Relaxed structures: Pmn21 Cu2ZnSiS4(010) on Fm-3m MgO(100)

2 cells of Cu2ZnSiS4(010) on 10 of MgO(100), with [001] along [011]; the film is strained by +1.6% and −3.0% in the plane and +0.5% along its normal. The learned potential PET-MAD placed the film on the substrate, for up to three pairs of terminations. DFT then relaxed up to 6 Å on each side of the interface, with the rest of the substrate held and the rest of the film rigid, and the same atoms of each slab alone.

The interface (24 Cu, 90 Mg, 90 O, 48 S, 12 Si and 12 Zn atoms), relaxed in r2SCAN+rVV10:
276
Lattice="5.9181 0 0 0 14.7953 0 0 0 50.4" pbc="T T F"
Mg 2.956 0 6.825
Mg 5.915 0 6.825
O 1.477 1.479 6.809
O 4.436 1.479 6.809
Mg 2.956 2.959 6.825
Mg 5.915 2.959 6.825
O 1.477 4.438 6.809
O 4.436 4.438 6.809
Mg 2.956 5.918 6.825
Mg 5.915 5.918 6.825
O 1.477 7.398 6.809
O 4.436 7.398 6.809
Mg 2.956 8.877 6.825
Mg 5.915 8.877 6.825
O 1.477 10.357 6.809
O 4.436 10.357 6.809
Mg 2.956 11.836 6.825
Mg 5.915 11.836 6.825
O 1.477 13.316 6.809
O 4.436 13.316 6.809
O 2.956 -0.001 8.932
O 5.915 -0.001 8.932
Mg 1.477 1.479 8.913
Mg 4.436 1.479 8.913
O 2.956 2.958 8.932
O 5.915 2.958 8.932
Mg 1.477 4.438 8.913
Mg 4.436 4.438 8.913
O 2.956 5.918 8.932
O 5.915 5.918 8.932
Mg 1.477 7.398 8.913
Mg 4.436 7.398 8.913
O 2.956 8.877 8.932
O 5.915 8.877 8.932
Mg 1.477 10.357 8.913
Mg 4.436 10.357 8.913
O 2.956 11.836 8.932
O 5.915 11.836 8.932
Mg 1.477 13.316 8.913
Mg 4.436 13.316 8.913
Mg 2.957 0 11.007
Mg 5.916 0 11.007
O 1.478 1.479 11.025
O 4.437 1.479 11.025
Mg 2.957 2.959 11.007
Mg 5.916 2.959 11.007
O 1.478 4.438 11.025
O 4.437 4.438 11.025
Mg 2.957 5.918 11.007
Mg 5.916 5.918 11.007
O 1.478 7.397 11.025
O 4.437 7.397 11.025
Mg 2.957 8.877 11.007
Mg 5.916 8.877 11.007
O 1.478 10.356 11.025
O 4.437 10.356 11.025
Mg 2.957 11.836 11.007
Mg 5.916 11.836 11.007
O 1.478 13.315 11.025
O 4.437 13.315 11.025
O 0 0 13.107
O 2.959 0 13.107
Mg 1.48 1.479 13.107
Mg 4.439 1.479 13.107
O 0 2.959 13.107
O 2.959 2.959 13.107
Mg 1.48 4.439 13.107
Mg 4.439 4.439 13.107
O 0 5.918 13.107
O 2.959 5.918 13.107
Mg 1.48 7.398 13.107
Mg 4.439 7.398 13.107
O 0 8.877 13.107
O 2.959 8.877 13.107
Mg 1.48 10.357 13.107
Mg 4.439 10.357 13.107
O 0 11.836 13.107
O 2.959 11.836 13.107
Mg 1.48 13.316 13.107
Mg 4.439 13.316 13.107
Mg 0 0 15.2
Mg 2.959 0 15.2
O 1.48 1.479 15.2
O 4.439 1.479 15.2
Mg 0 2.959 15.2
Mg 2.959 2.959 15.2
O 1.48 4.439 15.2
O 4.439 4.439 15.2
Mg 0 5.918 15.2
Mg 2.959 5.918 15.2
O 1.48 7.398 15.2
O 4.439 7.398 15.2
Mg 0 8.877 15.2
Mg 2.959 8.877 15.2
O 1.48 10.357 15.2
O 4.439 10.357 15.2
Mg 0 11.836 15.2
Mg 2.959 11.836 15.2
O 1.48 13.316 15.2
O 4.439 13.316 15.2
O 0 0 17.292
O 2.959 0 17.292
Mg 1.48 1.479 17.292
Mg 4.439 1.479 17.292
O 0 2.959 17.292
O 2.959 2.959 17.292
Mg 1.48 4.439 17.292
Mg 4.439 4.439 17.292
O 0 5.918 17.292
O 2.959 5.918 17.292
Mg 1.48 7.398 17.292
Mg 4.439 7.398 17.292
O 0 8.877 17.292
O 2.959 8.877 17.292
Mg 1.48 10.357 17.292
Mg 4.439 10.357 17.292
O 0 11.836 17.292
O 2.959 11.836 17.292
Mg 1.48 13.316 17.292
Mg 4.439 13.316 17.292
Mg 0.003 0.003 19.391
Mg 2.961 0.004 19.39
O 1.481 1.482 19.393
O 4.442 1.482 19.394
Mg 0.002 2.961 19.397
Mg 2.961 2.961 19.397
O 1.48 4.439 19.397
O 4.442 4.439 19.397
Mg 0.002 5.916 19.397
Mg 2.961 5.916 19.397
O 1.481 7.395 19.393
O 4.442 7.395 19.394
Mg 0.003 8.874 19.391
Mg 2.961 8.874 19.39
O 1.481 10.355 19.385
O 4.442 10.355 19.386
Mg 0.003 11.836 19.385
Mg 2.962 11.836 19.385
O 1.481 13.318 19.385
O 4.442 13.317 19.386
O 2.963 -0.001 21.478
Mg 1.481 1.479 21.501
Mg 4.446 1.479 21.501
O 0.004 2.96 21.505
O 2.962 2.962 21.495
Mg 1.478 4.438 21.511
Mg 4.447 4.438 21.51
O 0.004 5.917 21.505
O 2.962 5.915 21.495
Mg 1.481 7.398 21.502
Mg 4.446 7.398 21.501
O 0.006 8.88 21.491
O 2.963 8.878 21.478
Mg 1.486 10.354 21.482
Mg 4.443 10.354 21.482
O 0.008 11.836 21.476
O 2.963 11.836 21.466
Mg 1.486 13.318 21.481
Mg 4.443 13.318 21.481
O 0.006 14.792 21.49
Mg 0.003 11.836 23.542
Mg 2.971 11.836 23.539
O 1.496 1.466 23.61
O 4.436 1.464 23.608
Mg 0.001 2.946 23.621
Mg 2.967 2.954 23.573
O 1.489 4.438 23.649
O 4.437 4.438 23.637
Mg 0.001 5.93 23.621
Mg 2.967 5.923 23.573
O 1.496 7.411 23.611
O 4.436 7.412 23.609
Mg 0.005 8.887 23.598
Mg 2.969 8.879 23.558
O 1.5 10.371 23.603
O 4.436 10.369 23.586
O 1.5 13.302 23.603
O 4.436 13.303 23.585
Mg 0.005 14.785 23.598
Mg 2.969 14.794 23.558
S 0.095 9.833 26.399
S 0.095 13.826 26.4
S 0.087 2.524 26.451
S 0.087 6.34 26.451
Cu 2.211 10.003 26.89
Cu 2.211 13.656 26.89
Cu 2.196 2.582 26.987
Cu 2.196 6.281 26.988
S 3.269 0.723 27.394
S 3.269 8.14 27.393
Si 5.412 0.756 27.491
Si 5.412 8.108 27.49
Zn 5.484 11.829 27.541
Zn 5.454 4.432 27.649
S 3.13 4.432 27.722
S 3.151 11.829 27.678
S 0.131 0.736 29.539
S 0.131 8.128 29.539
Zn 2.442 0.73 29.573
Zn 2.442 8.134 29.573
Si 2.43 4.432 29.748
S 0.313 11.829 29.735
Si 2.439 11.829 29.711
S 0.309 4.432 29.819
Cu 5.36 2.545 30.709
Cu 5.36 6.319 30.708
Cu 5.368 9.964 30.694
S 3.123 10.078 30.743
S 3.123 13.581 30.743
Cu 5.369 13.694 30.693
S 3.121 2.669 30.755
S 3.121 6.195 30.755
S 0.161 2.483 32.876
Cu 2.403 2.61 32.922
Cu 2.406 6.253 32.922
S 0.162 6.381 32.875
S 0.161 9.88 32.876
Cu 2.403 10.008 32.922
Cu 2.406 13.651 32.922
S 0.162 13.778 32.875
S 3.276 0.733 33.855
Si 5.401 0.733 33.918
S 3.276 8.131 33.855
Si 5.401 8.13 33.918
Zn 5.409 4.432 34.029
Zn 5.409 11.83 34.029
S 3.103 4.431 34.09
S 3.103 11.829 34.09
S 0.144 0.732 35.948
S 0.144 8.13 35.948
Zn 2.452 0.732 36.01
Zn 2.452 8.13 36.01
Si 2.442 4.432 36.119
Si 2.442 11.829 36.119
S 0.317 4.431 36.182
S 0.317 11.829 36.182
Cu 5.365 2.554 37.117
Cu 5.363 6.308 37.116
Cu 5.365 9.952 37.117
Cu 5.363 13.705 37.116
S 3.121 2.683 37.163
S 3.121 6.18 37.163
S 3.121 10.081 37.163
S 3.121 13.578 37.163
S 0.179 2.495 39.27
Cu 2.429 6.241 39.35
S 0.179 6.373 39.268
S 0.179 9.892 39.27
Cu 2.429 13.638 39.35
S 0.179 13.771 39.268
Cu 2.429 2.629 39.352
Cu 2.429 10.027 39.352
S 3.285 0.735 40.262
Si 5.41 0.734 40.285
S 3.285 8.132 40.262
Si 5.41 8.132 40.285
S 3.117 4.436 40.535
Zn 5.432 4.433 40.451
S 3.117 11.833 40.535
Zn 5.432 11.831 40.451
S 0.217 0.732 42.292
S 0.217 8.129 42.292
Zn 2.572 0.74 42.48
Zn 2.572 8.137 42.48
S 0.327 4.43 42.634
Si 2.472 4.435 42.598
S 0.327 11.828 42.634
Si 2.472 11.832 42.598
Cu 5.111 2.557 42.968
Cu 5.111 6.301 42.97
Cu 5.111 9.955 42.968
Cu 5.111 13.698 42.97
S 3.06 2.699 43.701
S 3.057 6.173 43.698
S 3.06 10.097 43.701
S 3.057 13.571 43.698

The strained slab of Pmn21 Cu2ZnSiS4(010) alone (24 Cu, 48 S, 12 Si and 12 Zn atoms), relaxed in r2SCAN+rVV10:
96
Lattice="5.9181 0 0 0 14.7953 0 0 0 30.72" pbc="T T F"
S 0.156 2.479 6.687
S 0.157 6.38 6.686
S 0.154 9.875 6.688
S 0.156 13.779 6.687
Cu 2.227 2.586 7.377
Cu 2.228 6.269 7.377
Cu 2.226 9.983 7.377
Cu 2.227 13.666 7.378
S 3.345 0.729 7.754
Si 5.496 0.731 7.779
S 3.345 8.127 7.754
Si 5.496 8.127 7.78
Zn 5.567 4.43 7.899
Zn 5.566 11.828 7.899
S 3.219 4.427 8.069
S 3.218 11.825 8.069
S 0.207 0.731 9.842
S 0.207 8.129 9.842
Zn 2.519 0.731 9.932
Zn 2.519 8.128 9.932
S 0.379 4.429 10.107
Si 2.506 4.429 10.09
S 0.379 11.827 10.106
Si 2.506 11.827 10.091
Cu 5.439 2.545 11.03
Cu 5.439 6.315 11.029
Cu 5.439 9.942 11.03
Cu 5.439 13.712 11.029
S 3.195 2.67 11.107
S 3.195 6.188 11.106
S 3.195 10.068 11.107
S 3.195 13.586 11.106
S 0.22 2.479 13.217
S 0.22 6.377 13.216
S 0.22 9.876 13.217
S 0.22 13.774 13.216
Cu 2.462 2.606 13.263
Cu 2.465 6.249 13.263
Cu 2.462 10.004 13.263
Cu 2.465 13.647 13.263
S 3.335 0.729 14.196
S 3.335 8.127 14.196
Si 5.46 0.729 14.259
Si 5.46 8.126 14.259
S 3.161 4.427 14.431
Zn 5.468 4.428 14.37
S 3.161 11.825 14.431
Zn 5.468 11.826 14.37
S 0.203 0.728 16.289
S 0.203 8.126 16.289
Zn 2.51 0.728 16.351
Zn 2.51 8.126 16.351
S 0.376 4.427 16.523
Si 2.501 4.428 16.46
S 0.376 11.825 16.523
Si 2.501 11.825 16.46
Cu 5.424 2.55 17.458
S 3.179 2.679 17.504
S 3.179 6.176 17.504
Cu 5.422 6.304 17.457
Cu 5.424 9.948 17.458
S 3.179 10.077 17.504
S 3.179 13.574 17.504
Cu 5.422 13.701 17.457
S 0.238 2.491 19.611
S 0.237 6.369 19.609
S 0.238 9.888 19.611
S 0.237 13.767 19.609
Cu 2.487 2.625 19.693
Cu 2.488 6.237 19.691
Cu 2.487 10.023 19.693
Cu 2.488 13.634 19.691
S 3.344 0.731 20.604
Si 5.469 0.73 20.626
S 3.344 8.128 20.604
Si 5.469 8.128 20.626
Zn 5.491 4.429 20.792
Zn 5.491 11.827 20.792
S 3.175 4.432 20.876
S 3.175 11.829 20.876
S 0.275 0.728 22.634
S 0.275 8.125 22.634
Zn 2.631 0.735 22.821
Zn 2.631 8.133 22.821
Si 2.53 4.431 22.939
Si 2.53 11.828 22.939
S 0.386 4.426 22.975
S 0.386 11.824 22.975
Cu 5.17 2.553 23.309
Cu 5.17 6.297 23.311
Cu 5.17 9.951 23.309
Cu 5.17 13.694 23.311
S 3.119 2.695 24.042
S 3.116 6.17 24.039
S 3.119 10.092 24.042
S 3.116 13.567 24.039
